Relaxed crystal structures

Ti2O3 (Pnma), relaxed in r2SCANh:
{"group": "Pnma", "cell": {"a": 7.786, "b": 2.823, "c": 8.116}, "sites": [["Ti", "4c", 0.0324, 0.25, 0.183], ["Ti", "4c", 0.1966, 0.25, 0.5198], ["O", "4c", 0.1215, 0.25, 0.947], ["O", "4c", 0.2938, 0.25, 0.1899], ["O", "4c", 0.4412, 0.25, 0.8755]]}

AlTi2O5 (Cmc21), relaxed in r2SCANh:
{"group": "Cmc2_1", "cell": {"a": 3.689, "b": 9.788, "c": 9.596}, "sites": [["Al", "4a", 0, 0.1933, 0.247], ["Ti", "4a", 0, 0.1305, 0.5669], ["Ti", "4a", 0, 0.1277, 0.9262], ["O", "4a", 0, 0.7437, 0.2534], ["O", "4a", 0, 0.063, 0.111], ["O", "4a", 0, 0.051, 0.3741], ["O", "4a", 0, 0.3153, 0.0805], ["O", "4a", 0, 0.3154, 0.4124]]}

Al4TiO8 (C2/m), relaxed in r2SCANh:
{"group": "C2/m", "cell": {"a": 11.692, "b": 2.928, "c": 9.221, "beta": 123.81}, "sites": [["Al", "4i", 0.2381, 0, 0.6323], ["Al", "4i", 0.4631, 0, 0.2893], ["Ti", "2a", 0, 0, 0], ["O", "4i", 0.1047, 0, 0.6844], ["O", "4i", 0.1701, 0, 0.2257], ["O", "4i", 0.3563, 0, 0.5435], ["O", "4i", 0.4393, 0, 0.0835]]}

Al2O3 (R-3c), relaxed in r2SCANh:
{"group": "R-3c", "cell": {"a": 4.745, "c": 12.963}, "sites": [["Al", "12c", 0, 0, 0.1482], ["O", "18e", 0.3065, 0, 0.25]]}
